Relaxed crystal structures

Ca3La2Ge3O12 (Ia-3d), relaxed in r2SCAN:
{"group": "Ia-3d", "cell": {"a": 13.115}, "sites": [["Ca", "24c", 0.125, 0, 0.25], ["La", "16a", 0, 0, 0], ["Ge", "24d", 0.375, 0, 0.25], ["O", "96h", 0.0375, 0.0604, 0.6666]]}

Ca3Bi2Si3O12 (Ia-3d), relaxed in r2SCAN:
{"group": "Ia-3d", "cell": {"a": 12.709}, "sites": [["Ca", "24c", 0.125, 0, 0.25], ["Bi", "16a", 0, 0, 0], ["Si", "24d", 0.375, 0, 0.25], ["O", "96h", 0.0425, 0.0586, 0.6686]]}

Ca3Y2Ti3O12 (Ia-3d), relaxed in r2SCAN:
{"group": "Ia-3d", "cell": {"a": 12.954}, "sites": [["Ca", "24c", 0.125, 0, 0.25], ["Y", "16a", 0, 0, 0], ["Ti", "24d", 0.375, 0, 0.25], ["O", "96h", 0.0341, 0.0578, 0.6594]]}

Ca2TiO4 (Pnma), relaxed in r2SCAN:
{"group": "Pbnm", "cell": {"a": 5.391, "b": 11.356, "c": 6.754}, "sites": [["Ca", "4a", 0, 0, 0], ["Ca", "4c", 0.9929, 0.2776, 0.25], ["Ti", "4c", 0.4352, 0.0962, 0.25], ["O", "4c", 0.7755, 0.0929, 0.25], ["O", "4c", 0.2152, 0.4522, 0.25], ["O", "8d", 0.2802, 0.1633, 0.0397]]}

Ca3Lu2Sn3O12 (Ia-3d), relaxed in r2SCAN:
{"group": "Ia-3d", "cell": {"a": 13.179}, "sites": [["Ca", "24c", 0.125, 0, 0.25], ["Lu", "16a", 0, 0, 0], ["Sn", "24d", 0.375, 0, 0.25], ["O", "96h", 0.0282, 0.0582, 0.654]]}

Ca3Lu2Hf3O12 (Ia-3d), relaxed in r2SCAN:
{"group": "Ia-3d", "cell": {"a": 13.201}, "sites": [["Ca", "24c", 0.125, 0, 0.25], ["Lu", "16a", 0, 0, 0], ["Hf", "24d", 0.375, 0, 0.25], ["O", "96h", 0.03, 0.0585, 0.6536]]}
